Relaxed crystal structures

LaFe2PN (Cmcm), relaxed in r2SCAN:
{"group": "Cmcm", "cell": {"a": 3.704, "b": 10.951, "c": 7.149}, "sites": [["La", "4c", 0, 0.4597, 0.25], ["Fe", "8f", 0, 0.1743, 0.0499], ["P", "4c", 0, 0.7327, 0.25], ["N", "4a", 0, 0, 0]]}

V3PN (Cmcm), relaxed in r2SCAN:
{"group": "Cmcm", "cell": {"a": 3.099, "b": 9.651, "c": 7.338}, "sites": [["V", "4c", 0, 0.9338, 0.25], ["V", "8f", 0, 0.6346, 0.0508], ["P", "4c", 0, 0.252, 0.25], ["N", "4a", 0, 0, 0]]}

Ta2VPN (Cmcm), relaxed in r2SCAN:
{"group": "Cmcm", "cell": {"a": 3.203, "b": 10.535, "c": 7.648}, "sites": [["V", "4c", 0, 0.9373, 0.25], ["Ta", "8f", 0, 0.6338, 0.0575], ["P", "4c", 0, 0.2643, 0.25], ["N", "4a", 0, 0, 0]]}

V2WPN (Cmcm), relaxed in r2SCAN:
{"group": "Cmcm", "cell": {"a": 3.121, "b": 9.87, "c": 7.516}, "sites": [["W", "4c", 0, 0.9289, 0.25], ["V", "8f", 0, 0.6392, 0.0526], ["P", "4c", 0, 0.2438, 0.25], ["N", "4a", 0, 0, 0]]}

Re3PN (Cmcm), relaxed in r2SCAN:
{"group": "Cmcm", "cell": {"a": 2.865, "b": 11.755, "c": 7.309}, "sites": [["Re", "4c", 0, 0.9527, 0.25], ["Re", "8f", 0, 0.6503, 0.0487], ["P", "4c", 0, 0.2695, 0.25], ["N", "4a", 0, 0, 0]]}
